Relaxed point defects in Ga2MgSiN4 (Pmn21)

Each is one defect in a periodic cell, named by the atoms that it adds and removes. Nearby atoms may have rearranged, and its site needn't be the most stable one. Unless it was free, the lattice is the bulk crystal's, which may come from another functional.

Ga in place of one N atom (Ga17Mg8N31Si8, charge +6), loosely relaxed in r2SCAN:
64
Lattice="6.4035 5.3871 -5.0908 6.4035 -5.3871 -5.0908 -6.4035 5.3871 -5.0908" pbc="T T T"
N 6.404 4.067 -13.588
Ga 4.786 3.516 -12.746
Ga 8.022 3.516 -12.745
Si 3.244 6.321 -12.684
N 3.173 1.01 -10.955
N 9.635 1.008 -10.956
N 3.205 6.416 -10.955
N 4.965 3.545 -10.806
N 7.846 3.546 -10.805
N 1.445 8.918 -10.815
N 1.445 3.615 -10.705
N 6.403 0.723 -10.642
Mg 3.264 4.512 -10.27
Ga 4.764 1.678 -10.155
Ga 8.045 1.677 -10.157
Ga 1.595 1.78 -10.23
Ga 1.55 7.092 -10.156
Si 6.405 3.946 -10.082
Si -0.001 4.392 -10.14
N 6.404 -1.04 -8.389
Mg -0.002 0.595 -8.421
N 6.405 4.304 -8.445
N 0 4.261 -8.348
N 4.558 1.739 -8.234
N 8.249 1.739 -8.236
N 3.359 4.713 -8.191
N -1.812 7.08 -8.227
N 1.813 7.079 -8.227
N 3.163 -0.741 -8.096
N 9.645 -0.743 -8.094
N -1.658 1.804 -8.127
N 1.657 1.805 -8.125
Ga -1.838 3.779 -7.813
Ga 1.84 3.785 -7.826
Ga 4.798 -1.712 -7.562
Ga 8.01 -1.712 -7.56
Si 3.161 0.935 -7.591
Mg 6.404 0.882 -7.641
Ga 4.795 3.55 -7.628
Ga 8.015 3.549 -7.629
Si -3.234 6.348 -7.598
Mg 0 6.268 -7.643
Si 3.237 6.348 -7.6
Ga 0.009 2.59 -6.963
N 3.199 1.027 -5.862
N -1.35 3.558 -5.769
N 1.357 3.562 -5.765
N 4.959 3.531 -5.724
N 4.961 -1.774 -5.62
N 6.404 -4.742 -5.465
N 6.404 0.666 -5.537
Mg 3.146 -0.877 -5.172
Ga 4.808 -3.606 -5.138
Ga 4.855 1.706 -5.065
Si 6.404 4.249 -5.143
Mg -3.289 4.532 -5.096
Mg 3.284 4.528 -5.098
Si 0.001 4.487 -5
Ga -1.968 1.971 -4.893
Ga 1.971 1.971 -4.889
N 3.05 -0.676 -3.095
N -1.735 1.811 -3.07
N 1.737 1.81 -3.066
Mg 0 0.829 -2.526

Ga in place of one N atom (Ga17Mg8N31Si8, charge -2), loosely relaxed in r2SCAN:
64
Lattice="6.4035 5.3871 -5.0908 6.4035 -5.3871 -5.0908 -6.4035 5.3871 -5.0908" pbc="T T T"
N 6.38 4.212 -13.628
Ga 4.817 3.598 -12.688
Ga 7.944 3.6 -12.685
N 3.177 0.979 -10.991
N 9.587 0.979 -10.991
N 3.079 6.494 -10.995
N 4.92 3.417 -10.759
N 7.842 3.417 -10.757
N 1.418 3.678 -10.79
N 1.41 8.997 -10.817
N 6.383 0.686 -10.68
Ga 1.626 1.827 -10.289
Mg 3.266 4.57 -10.255
Ga 4.776 1.641 -10.168
Ga 7.988 1.641 -10.169
Ga 1.53 7.168 -10.169
Si 6.381 4.195 -10.145
N 6.382 -1.066 -8.437
N -1.896 1.83 -8.369
N 1.852 1.83 -8.369
N 6.381 4.18 -8.382
N -0.021 4.311 -8.429
Mg -0.022 0.896 -8.233
N 4.63 1.695 -8.237
N 8.134 1.695 -8.238
N 3.197 4.663 -8.167
N -1.773 7.127 -8.236
N 1.729 7.129 -8.234
N 3.13 -0.724 -8.09
N 9.634 -0.723 -8.09
Ga 4.743 3.553 -7.659
Ga 8.019 3.553 -7.657
Mg -0.022 6.223 -7.661
Ga 4.751 -1.735 -7.63
Ga 8.015 -1.736 -7.63
Mg 6.382 0.842 -7.645
Si 3.171 0.972 -7.632
Si 9.592 0.973 -7.632
Ga -1.644 3.597 -7.633
Ga 1.602 3.598 -7.631
Si -3.201 6.332 -7.63
Si 3.158 6.333 -7.63
Ga -0.021 0.778 -5.898
N 3.281 1.105 -5.905
N 4.942 -1.71 -5.698
N 4.95 3.609 -5.728
N -1.518 3.746 -5.685
N 1.476 3.746 -5.684
N 6.382 0.722 -5.561
N 6.382 -4.645 -5.546
Ga 4.734 -3.561 -5.199
Mg 3.094 -0.819 -5.164
Si 6.382 4.391 -5.159
Si 6.382 -0.951 -5.074
Ga 4.829 1.78 -5.081
Ga -1.726 1.868 -5.054
Ga 1.683 1.867 -5.053
Si -0.021 4.41 -5.096
Mg -3.281 4.521 -5.089
Mg 3.238 4.521 -5.089
N 3.163 -0.726 -3.076
N -1.868 1.832 -3.065
N 1.825 1.831 -3.065
Mg -0.022 0.85 -2.9

Ga in place of one N atom (Ga17Mg8N31Si8, charge -4), loosely relaxed in r2SCAN:
64
Lattice="6.4035 5.3871 -5.0908 6.4035 -5.3871 -5.0908 -6.4035 5.3871 -5.0908" pbc="T T T"
N 6.377 4.15 -13.568
Ga 4.786 3.558 -12.693
Ga 7.964 3.576 -12.671
Si 3.194 6.377 -12.701
N 9.597 0.959 -10.99
N 3.091 6.536 -10.98
N 3.34 0.896 -10.855
N 1.405 3.726 -10.859
N 4.947 3.502 -10.768
N 1.379 9.011 -10.796
N 6.365 0.768 -10.667
N 7.86 3.42 -10.747
Ga 1.598 1.777 -10.508
Mg 3.221 4.568 -10.337
Ga 8.002 1.636 -10.168
Si 6.415 4.251 -10.159
Ga 1.515 7.173 -10.159
Ga 4.816 1.721 -10.113
N 6.378 -1.079 -8.518
N 1.871 1.831 -8.467
N -0.064 4.333 -8.509
N 6.366 4.152 -8.397
N -1.887 1.838 -8.329
Mg 0.007 0.887 -8.212
N 4.655 1.712 -8.207
N 8.138 1.698 -8.228
N 3.226 4.668 -8.238
N -1.852 7.082 -8.199
N 1.72 7.104 -8.222
N 3.129 -0.743 -8.1
N 9.688 -0.678 -8.025
Ga 8.069 -1.922 -7.865
Ga 1.589 3.606 -7.79
Ga 4.768 -1.751 -7.662
Mg 6.399 0.801 -7.657
Si 3.163 0.978 -7.677
Ga -1.638 3.605 -7.655
Mg -0.044 6.204 -7.65
Ga 4.73 3.559 -7.635
Ga 7.997 3.559 -7.638
Si 3.162 6.309 -7.637
Si -3.234 6.248 -7.477
N 3.29 1.068 -5.966
N 1.394 3.967 -5.961
Ga 0.226 0.878 -5.794
N 4.923 -1.716 -5.731
N 4.927 3.615 -5.705
N -1.521 3.729 -5.725
N 6.362 0.756 -5.574
N 6.301 -4.674 -5.329
Ga 4.729 -3.57 -5.173
Mg 3.082 -0.782 -5.156
Si -0.043 4.46 -5.186
Si 6.38 -0.943 -5.143
Ga -1.675 1.841 -5.105
Ga 4.768 1.783 -5.066
Si 6.342 4.392 -5.1
Mg -3.269 4.464 -5.057
Ga 1.903 2.205 -4.971
Mg 3.161 4.469 -5.039
N 3.154 -0.761 -3.059
Mg -0.049 0.827 -3.102
N -1.88 1.82 -3.088
N 1.617 1.562 -2.358

Ga in place of one N atom (Ga17Mg8N31Si8, charge +3, atomic moments summing to 0.6 μB), loosely relaxed in r2SCAN:
64
Lattice="6.4035 5.3871 -5.0908 6.4035 -5.3871 -5.0908 -6.4035 5.3871 -5.0908" pbc="T T T"
N 6.397 4.247 -13.516
Ga 4.642 3.68 -12.851
Ga 8.151 3.683 -12.868
Mg 6.39 2.303 -12.035
N 3.181 1.021 -10.993
N 9.615 0.995 -11.014
N 3.2 6.386 -11.002
N 5.007 3.52 -10.879
N 7.786 3.514 -10.894
N 6.408 0.678 -10.776
N 1.384 3.575 -10.779
N 1.425 8.95 -10.782
Ga 1.569 1.718 -10.198
Si 6.399 4.398 -10.207
Mg 3.208 4.46 -10.248
Ga 1.596 7.111 -10.222
Ga 4.726 1.699 -10.129
Ga 8.081 1.696 -10.144
N 6.389 -1.072 -8.486
N 6.414 4.299 -8.476
N -1.776 1.73 -8.287
N 3.245 -0.702 -8.231
N 9.53 -0.721 -8.182
N 4.638 1.744 -8.229
N 8.167 1.745 -8.24
N 1.767 1.768 -8.25
N 3.289 4.624 -8.166
N -1.661 7.048 -8.21
N 1.668 7.043 -8.231
Ga 0.134 5.474 -7.979
Ga 4.781 -1.814 -7.74
Ga 7.979 -1.817 -7.688
Mg 0.001 0.836 -7.691
Mg 6.4 0.835 -7.708
Ga -1.711 3.562 -7.705
Si 3.202 6.292 -7.657
Si 3.204 0.959 -7.641
Si 9.592 0.952 -7.645
Ga 1.762 3.582 -7.578
Ga 4.842 3.579 -7.635
Ga 7.984 3.582 -7.641
Si -3.186 6.304 -7.634
N 3.2 0.992 -5.902
N 4.908 -1.839 -5.78
N -1.406 3.575 -5.776
N 1.459 3.558 -5.668
N 4.977 3.562 -5.682
N 6.403 -4.724 -5.597
N 0.004 0.679 -5.604
N 6.391 0.679 -5.59
Si 6.318 -1.013 -5.322
Mg 3.155 -0.924 -5.159
Mg -3.188 4.481 -5.23
Mg 3.208 4.482 -5.174
Ga 4.818 -3.685 -5.146
Ga -1.587 1.727 -5.146
Ga 1.596 1.716 -5.1
Ga 4.799 1.723 -5.104
Si 0.014 4.365 -5.138
Si 6.403 4.371 -5.098
N -1.821 1.746 -3.209
N 1.816 1.743 -3.16
N 3.151 -0.755 -3.065
Mg -0.004 0.835 -2.625

Ga in place of one N atom (Ga17Mg8N31Si8, charge +1, atomic moments summing to 0.7 μB), loosely relaxed in r2SCAN:
64
Lattice="6.4035 5.3871 -5.0908 6.4035 -5.3871 -5.0908 -6.4035 5.3871 -5.0908" pbc="T T T"
N 6.401 4.284 -13.523
Ga 4.715 3.655 -12.794
Ga 8.092 3.658 -12.807
Si 3.204 6.332 -12.726
N 3.188 1.046 -10.991
N 9.612 1.029 -11.003
N 3.205 6.403 -10.993
N 7.808 3.546 -10.862
N 1.415 3.604 -10.884
N 4.99 3.553 -10.852
N 1.423 8.996 -10.782
N 6.405 0.73 -10.538
Ga 1.561 7.125 -10.255
Ga 1.571 1.792 -10.2
Si 6.402 4.385 -10.219
Mg 3.179 4.479 -10.229
Ga 4.735 1.755 -10.132
Ga 8.074 1.752 -10.138
N 6.394 -1.102 -8.451
N 6.409 4.298 -8.478
N -1.772 1.755 -8.261
Ga 0.042 4.764 -8.347
N -1.745 7.103 -8.266
N 1.75 7.106 -8.28
N 3.206 -0.707 -8.193
N 9.589 -0.72 -8.166
N 1.768 1.774 -8.239
N 4.593 1.775 -8.235
N 8.215 1.773 -8.24
N 3.291 4.632 -8.132
Mg 6.401 0.87 -7.896
Ga 4.767 -1.819 -7.75
Ga 8.013 -1.82 -7.726
Mg 0.003 0.859 -7.697
Si 3.202 6.308 -7.653
Si 3.194 0.955 -7.636
Ga 4.837 3.592 -7.63
Ga 7.972 3.59 -7.629
Ga -1.802 3.541 -7.521
Ga 1.793 3.571 -7.465
Mg 0.008 7.143 -7.194
N 6.396 0.802 -5.863
N 3.198 1.009 -5.897
N 4.932 -1.797 -5.834
N 4.981 3.609 -5.689
N 6.403 -4.679 -5.572
N 0.004 0.679 -5.609
N -1.453 3.571 -5.623
N 1.486 3.565 -5.562
Si 6.356 -0.892 -5.42
Ga 4.836 1.741 -5.154
Mg -3.224 4.524 -5.159
Ga 4.821 -3.605 -5.137
Mg 3.205 -0.908 -5.142
Ga -1.589 1.707 -5.093
Ga 1.597 1.706 -5.075
Si 0.011 4.383 -5.093
Si 6.403 4.408 -5.091
Mg 3.236 4.522 -5.131
N -1.786 1.716 -3.173
N 1.782 1.713 -3.15
N 3.127 -0.751 -3.038
Mg -0.003 0.831 -2.589
Si 3.203 0.929 -2.547

Ga in place of one N atom (Ga17Mg8N31Si8, charge +5, atomic moments summing to 0.6 μB), loosely relaxed in r2SCAN:
64
Lattice="6.4035 5.3871 -5.0908 6.4035 -5.3871 -5.0908 -6.4035 5.3871 -5.0908" pbc="T T T"
N 6.404 4.097 -13.593
Ga 4.781 3.545 -12.753
Ga 8.028 3.546 -12.753
Si 3.235 6.325 -12.696
N 3.188 1.015 -10.956
N 9.62 1.016 -10.956
N 3.19 6.412 -10.961
N 4.96 3.572 -10.805
N 7.849 3.572 -10.805
N 1.446 8.94 -10.823
N 6.404 0.733 -10.653
N 1.436 3.62 -10.738
Ga 4.772 1.7 -10.16
Ga 8.036 1.7 -10.16
Ga 1.608 1.793 -10.23
Si 0.001 4.424 -10.163
Mg 3.229 4.508 -10.238
Ga 1.549 7.114 -10.168
Si 6.404 4.01 -10.094
N 6.404 -1.045 -8.402
Mg 0.001 0.638 -8.444
N 0.001 4.345 -8.408
N 6.404 4.313 -8.442
N 4.57 1.749 -8.242
N 8.239 1.749 -8.242
N 3.271 4.68 -8.154
N -1.805 7.106 -8.235
N 1.807 7.106 -8.235
N 3.176 -0.736 -8.114
N 9.633 -0.737 -8.114
N -1.674 1.786 -8.14
N 1.676 1.786 -8.141
Ga -1.703 3.738 -7.777
Ga 1.704 3.737 -7.776
Mg 6.404 0.888 -7.665
Mg 0.001 6.287 -7.662
Ga 4.796 -1.724 -7.582
Ga 8.013 -1.724 -7.581
Si 3.171 0.938 -7.606
Ga 4.766 3.567 -7.638
Ga 8.042 3.567 -7.638
Si -3.206 6.332 -7.601
Si 3.208 6.332 -7.6
Ga -0.001 2.239 -6.594
N 3.216 1.025 -5.87
N -1.361 3.577 -5.747
N 1.363 3.577 -5.746
N 4.959 3.553 -5.732
N 4.97 -1.767 -5.648
N 6.404 0.697 -5.586
N 6.405 -4.727 -5.474
Ga 4.798 -3.593 -5.139
Mg 3.176 -0.879 -5.148
Ga 4.857 1.727 -5.077
Si 6.405 4.268 -5.15
Mg -3.26 4.519 -5.116
Mg 3.261 4.518 -5.116
Si 0.001 4.491 -5.014
Ga -1.927 1.905 -4.895
Ga 1.929 1.906 -4.896
N 3.134 -0.707 -3.064
N -1.749 1.782 -3.06
N 1.751 1.782 -3.061
Mg 0.001 0.832 -2.519

Ga in place of one N atom (Ga17Mg8N31Si8, charge -1, atomic moments summing to 0.6 μB), loosely relaxed in r2SCAN:
64
Lattice="6.4035 5.3871 -5.0908 6.4035 -5.3871 -5.0908 -6.4035 5.3871 -5.0908" pbc="T T T"
N 6.383 4.233 -13.597
Ga 4.796 3.578 -12.707
Ga 7.972 3.577 -12.708
N 3.167 0.985 -10.996
N 9.594 0.985 -10.995
N 3.07 6.484 -10.995
N 4.912 3.42 -10.777
N 7.851 3.421 -10.778
N 1.415 3.665 -10.788
N 1.403 8.999 -10.824
N 6.381 0.692 -10.686
Ga 1.63 1.827 -10.267
Mg 3.25 4.561 -10.26
Ga 4.772 1.638 -10.178
Ga 7.99 1.639 -10.178
Si 6.381 4.157 -10.197
Ga 1.52 7.164 -10.18
N 6.383 -1.068 -8.442
N 6.381 4.239 -8.436
N -0.02 4.307 -8.431
Mg -0.022 0.884 -8.253
N -1.864 1.807 -8.317
N 1.821 1.806 -8.319
N 4.628 1.711 -8.247
N 8.136 1.711 -8.247
N 3.198 4.658 -8.173
N -1.779 7.123 -8.245
N 1.737 7.122 -8.245
N 3.14 -0.726 -8.096
N 9.627 -0.725 -8.094
Mg 6.382 0.841 -7.657
Ga 4.751 3.567 -7.67
Ga 8.012 3.567 -7.672
Mg -0.022 6.222 -7.668
Ga 4.758 -1.741 -7.631
Ga 8.008 -1.739 -7.63
Si 3.185 0.968 -7.629
Si 9.579 0.969 -7.628
Ga -1.647 3.612 -7.634
Ga 1.607 3.611 -7.632
Si 3.163 6.326 -7.636
N 3.288 1.095 -5.905
Ga -0.023 0.781 -5.806
N 4.945 -1.723 -5.697
N 4.957 3.611 -5.733
N -1.52 3.754 -5.689
N 1.478 3.754 -5.688
N 6.381 0.715 -5.571
N 6.381 -4.645 -5.522
Ga 4.728 -3.56 -5.175
Mg 3.11 -0.827 -5.169
Si 6.382 -0.955 -5.076
Ga 4.838 1.776 -5.09
Ga -1.779 1.902 -5.055
Ga 1.735 1.902 -5.055
Si -0.021 4.418 -5.098
Si 6.382 4.388 -5.146
Mg -3.287 4.527 -5.096
Mg 3.244 4.527 -5.095
N 3.163 -0.729 -3.082
N -1.851 1.815 -3.079
N 1.807 1.817 -3.079
Mg -0.021 0.864 -2.743
Si 3.197 0.94 -2.546

Ga in place of one N atom (Ga17Mg8N31Si8, charge -3, atomic moments summing to 0.6 μB), loosely relaxed in r2SCAN:
64
Lattice="6.4035 5.3871 -5.0908 6.4035 -5.3871 -5.0908 -6.4035 5.3871 -5.0908" pbc="T T T"
N 6.367 4.209 -13.613
Ga 4.791 3.578 -12.708
Ga 7.945 3.592 -12.69
N 9.591 0.952 -10.982
N 3.095 6.508 -10.989
N 3.218 0.963 -10.937
N 7.846 3.409 -10.764
N 4.928 3.483 -10.779
N 1.408 3.696 -10.796
N 1.402 8.994 -10.809
N 6.349 0.737 -10.664
Ga 1.61 1.814 -10.343
Mg 3.246 4.576 -10.275
Ga 7.987 1.63 -10.172
Ga 4.779 1.704 -10.161
Si 6.403 4.237 -10.161
Ga 1.525 7.161 -10.165
N 6.38 -1.068 -8.466
N -0.051 4.312 -8.464
N -1.886 1.814 -8.352
N 1.854 1.821 -8.399
N 6.377 4.163 -8.396
N 4.629 1.71 -8.251
Mg -0.011 0.888 -8.166
N 8.133 1.694 -8.234
N 3.203 4.661 -8.196
N -1.785 7.096 -8.205
N 1.721 7.114 -8.227
N 3.124 -0.75 -8.133
N 9.629 -0.711 -8.063
Ga 8.015 -1.762 -7.653
Mg 6.369 0.839 -7.651
Si 3.177 0.95 -7.665
Ga 1.585 3.598 -7.691
Ga 4.739 3.554 -7.661
Ga 8.005 3.551 -7.651
Ga 4.747 -1.749 -7.648
Si 9.589 0.975 -7.623
Ga -1.645 3.591 -7.639
Mg -0.026 6.203 -7.648
Si -3.211 6.306 -7.571
Si 3.155 6.318 -7.626
N 3.341 0.997 -5.966
Ga 0.169 0.885 -5.796
N 1.407 3.888 -5.826
N 4.936 -1.732 -5.716
N 4.961 3.617 -5.743
N -1.532 3.743 -5.702
N 6.371 0.737 -5.564
N 6.366 -4.657 -5.522
Ga 4.738 -3.585 -5.191
Mg 3.09 -0.833 -5.152
Si 6.365 -0.944 -5.098
Ga 4.774 1.797 -5.07
Ga -1.684 1.85 -5.077
Si -0.048 4.444 -5.135
Mg 3.197 4.445 -5.074
Si 6.372 4.395 -5.15
Mg -3.281 4.502 -5.096
Ga 1.894 2.04 -4.97
N 3.156 -0.741 -3.058
N -1.879 1.818 -3.073
Mg -0.039 0.831 -2.927
N 1.756 1.754 -2.841

Ga in place of one Mg atom (Ga17Mg7N32Si8, charge +1), relaxed in r2SCAN:
64
Lattice="6.4035 5.3871 -5.0908 6.4035 -5.3871 -5.0908 -6.4035 5.3871 -5.0908" pbc="T T T"
N 6.406 4.421 -13.512
Ga 4.781 3.604 -12.739
Ga 8.032 3.604 -12.739
Si 3.218 6.329 -12.725
N 3.2 1.061 -10.994
N 9.614 1.061 -10.995
N 3.211 6.444 -10.991
N 1.431 3.622 -10.791
N 4.979 3.623 -10.802
N 7.835 3.624 -10.801
N 1.424 9.016 -10.786
N 6.407 0.733 -10.669
Ga 1.585 1.777 -10.221
Ga 4.809 1.778 -10.2
Ga 8.005 1.778 -10.201
Si 6.407 4.408 -10.204
Mg 3.204 4.525 -10.232
Ga 1.589 7.162 -10.206
N 0.004 4.337 -8.452
N 6.407 4.341 -8.463
N 6.406 -1.053 -8.443
N 4.587 1.777 -8.255
N 8.226 1.777 -8.256
N -1.764 7.157 -8.254
N 1.771 7.157 -8.255
N -1.685 1.718 -8.226
N 1.69 1.718 -8.226
N 3.2 -0.73 -8.141
N 9.612 -0.729 -8.142
N 3.194 4.656 -8.135
Ga 4.798 -1.777 -7.652
Ga 8.015 -1.777 -7.651
Ga 0.003 0.845 -7.661
Mg 6.407 0.877 -7.711
Ga 4.79 3.619 -7.651
Ga 8.024 3.619 -7.651
Mg 0.004 6.25 -7.681
Si 3.191 0.942 -7.634
Ga -1.592 3.622 -7.648
Ga 1.6 3.622 -7.647
Si 3.2 6.347 -7.649
N 3.199 1.057 -5.901
N 4.979 -1.765 -5.701
N 0.004 0.725 -5.671
N -1.419 3.625 -5.706
N 1.426 3.626 -5.706
N 4.987 3.629 -5.696
N 6.406 -4.654 -5.61
N 6.406 0.728 -5.609
Ga 4.825 -3.609 -5.13
Si 6.407 -0.954 -5.106
Mg 3.206 -0.862 -5.141
Ga -1.601 1.793 -5.103
Ga 1.608 1.793 -5.104
Ga 4.82 1.775 -5.114
Si 0.003 4.432 -5.093
Si 6.407 4.448 -5.116
Mg -3.196 4.528 -5.149
Mg 3.204 4.528 -5.149
N -1.771 1.758 -3.167
N 1.777 1.759 -3.167
N 3.216 -0.731 -3.044
Mg 0.003 0.866 -2.598
Si 3.21 0.961 -2.558

Ga in place of one Si atom (Ga17Mg8N32Si7, charge -1), relaxed in r2SCAN:
64
Lattice="6.4035 5.3871 -5.0908 6.4035 -5.3871 -5.0908 -6.4035 5.3871 -5.0908" pbc="T T T"
N 6.404 4.325 -13.538
Ga 4.785 3.617 -12.743
Ga 8.023 3.616 -12.743
N 3.225 1.021 -10.998
N 9.582 1.02 -10.998
N 3.196 6.446 -10.995
N 1.554 3.551 -10.839
N 4.982 3.624 -10.797
N 7.825 3.624 -10.796
N 1.437 9.05 -10.796
N 6.403 0.728 -10.652
Ga 1.613 1.769 -10.206
Ga 4.806 1.777 -10.199
Ga 8.001 1.777 -10.199
Si 6.403 4.424 -10.192
Mg 3.205 4.525 -10.232
Ga 1.582 7.194 -10.206
N 6.403 -1.068 -8.43
N 6.403 4.329 -8.449
N 4.62 1.772 -8.257
N 8.188 1.772 -8.257
N 0 4.355 -8.291
N 3.197 -0.718 -8.153
N 9.609 -0.72 -8.153
N -1.776 1.756 -8.246
N 1.774 1.756 -8.245
N -1.781 7.161 -8.25
N 1.779 7.161 -8.25
N 3.195 4.652 -8.14
Mg -0.001 0.864 -7.705
Mg 6.404 0.87 -7.701
Mg -0.001 6.263 -7.669
Ga 4.777 -1.8 -7.649
Ga 8.028 -1.799 -7.648
Si 3.201 0.961 -7.647
Si 9.606 0.959 -7.647
Ga -1.6 3.604 -7.629
Ga 1.601 3.604 -7.629
Ga 4.787 3.614 -7.649
Ga 8.02 3.614 -7.649
Si 3.194 6.335 -7.647
N 3.207 1.059 -5.904
N 4.85 -1.836 -5.748
N 6.404 0.892 -5.652
N -1.431 3.606 -5.67
N 1.431 3.606 -5.67
N 4.967 3.663 -5.706
N 6.404 -4.656 -5.584
N 0 0.717 -5.605
Ga 4.791 -3.618 -5.115
Mg 3.199 -0.862 -5.141
Ga 6.403 -0.942 -5.104
Ga -1.593 1.762 -5.106
Ga 1.593 1.762 -5.106
Ga 4.822 1.808 -5.115
Si 0 4.418 -5.083
Si 6.404 4.44 -5.101
Mg -3.192 4.52 -5.139
Mg 3.192 4.52 -5.139
N -1.778 1.734 -3.168
N 1.778 1.734 -3.168
N 3.209 -0.736 -3.049
Mg 0 0.862 -2.584
Si 3.209 0.947 -2.556

Si in place of one N atom (Ga16Mg8N31Si9, charge +1, atomic moments summing to 1.2 μB), loosely relaxed in r2SCAN:
64
Lattice="6.4035 5.3871 -5.0908 6.4035 -5.3871 -5.0908 -6.4035 5.3871 -5.0908" pbc="T T T"
N 6.404 4.239 -13.569
Ga 4.8 3.576 -12.721
Ga 8.009 3.576 -12.721
Si 3.213 6.351 -12.721
N 3.19 1.024 -10.996
N 9.619 1.023 -10.996
N 3.179 6.464 -10.977
N 4.938 3.482 -10.777
N 7.872 3.481 -10.777
N 1.432 3.662 -10.782
N 1.434 8.99 -10.809
N 6.404 0.73 -10.674
Ga 1.648 1.834 -10.25
Ga 4.788 1.678 -10.168
Ga 8.021 1.677 -10.167
Si 6.406 4.137 -10.161
Si 0.001 4.44 -10.165
Mg 3.238 4.536 -10.233
Ga 1.561 7.154 -10.181
N 6.404 -1.056 -8.439
N 0.001 4.329 -8.429
N 6.405 4.271 -8.428
Mg 0.001 0.877 -8.333
N -1.812 1.803 -8.283
N 1.813 1.803 -8.283
N 4.631 1.729 -8.23
N 8.178 1.728 -8.23
N 3.22 4.66 -8.154
N -1.776 7.129 -8.249
N 1.778 7.129 -8.249
N 3.172 -0.724 -8.101
N 9.637 -0.724 -8.1
Mg 6.404 0.86 -7.666
Ga 4.768 3.577 -7.651
Ga 8.041 3.576 -7.651
Mg 0.001 6.247 -7.669
Ga 4.79 -1.727 -7.62
Ga 8.018 -1.727 -7.62
Si 3.192 0.965 -7.63
Ga -1.62 3.632 -7.648
Ga 1.621 3.632 -7.647
Si -3.191 6.329 -7.636
Si 3.192 6.329 -7.636
N 3.226 1.077 -5.886
Si 0 0.823 -5.803
N 4.973 -1.725 -5.692
N 4.971 3.603 -5.719
N -1.474 3.751 -5.694
N 1.476 3.75 -5.693
N 6.404 0.725 -5.583
N 6.404 -4.658 -5.5
Ga 4.757 -3.553 -5.16
Mg 3.168 -0.851 -5.143
Ga 4.844 1.767 -5.09
Si 6.405 4.363 -5.127
Si 0.001 4.462 -5.084
Mg -3.265 4.56 -5.106
Mg 3.267 4.559 -5.105
Ga -1.793 1.999 -5.006
Ga 1.796 1.999 -5.006
N 3.185 -0.727 -3.063
N -1.79 1.801 -3.096
N 1.791 1.801 -3.096
Mg 0.001 0.85 -2.602

Si in place of one N atom (Ga16Mg8N31Si9, charge +3), loosely relaxed in r2SCAN:
64
Lattice="6.4035 5.3871 -5.0908 6.4035 -5.3871 -5.0908 -6.4035 5.3871 -5.0908" pbc="T T T"
N 6.404 4.281 -13.539
Ga 4.723 3.699 -12.839
Ga 8.084 3.718 -12.834
Si 3.24 6.345 -12.722
Mg 6.41 2.11 -11.934
N 3.201 1.025 -11.007
N 9.605 1.022 -11.005
N 3.217 6.381 -10.987
N 5.02 3.504 -10.892
N 7.791 3.507 -10.89
N 1.422 3.615 -10.81
N 1.437 8.993 -10.77
N 6.404 0.732 -10.441
Ga 1.551 7.113 -10.348
Ga 1.562 1.763 -10.228
Si 6.404 4.389 -10.201
Mg 3.208 4.46 -10.24
Ga 4.692 1.717 -10.086
Ga 8.116 1.717 -10.085
N 6.405 4.283 -8.464
N 6.404 -1.182 -8.428
Si -0.005 5.513 -8.375
N 1.725 1.75 -8.26
N -1.724 1.756 -8.26
N -1.483 6.825 -8.275
N 1.475 6.811 -8.275
N 3.226 -0.727 -8.185
N 9.586 -0.728 -8.181
N 4.564 1.772 -8.215
N 8.243 1.771 -8.215
N 3.171 4.575 -8.141
Mg 6.403 0.846 -7.975
Ga 4.779 -1.831 -7.664
Ga 8.029 -1.829 -7.662
Mg -0.002 0.842 -7.659
Si 3.166 0.955 -7.632
Ga 4.796 3.587 -7.627
Ga 8.015 3.586 -7.627
Si -3.118 6.244 -7.642
Si 3.114 6.24 -7.641
Ga -1.626 3.55 -7.533
Ga 1.641 3.537 -7.534
N 6.403 0.812 -5.967
N 3.185 0.996 -5.897
N 4.981 -1.773 -5.722
N 4.965 3.605 -5.68
N 6.404 -4.692 -5.627
N -0.001 0.683 -5.56
N -1.432 3.57 -5.64
N 1.432 3.571 -5.646
Si 6.402 -0.827 -5.369
Ga 4.851 1.727 -5.257
Mg -3.196 4.498 -5.173
Mg 3.195 4.499 -5.168
Ga 4.841 -3.624 -5.137
Mg 3.198 -0.925 -5.145
Ga -1.61 1.725 -5.081
Ga 1.606 1.724 -5.081
Si -0.001 4.372 -5.063
Si 6.403 4.41 -5.122
N -1.918 1.725 -3.167
N 1.911 1.726 -3.166
N 3.233 -0.808 -3.047
Mg -0.002 0.856 -2.644
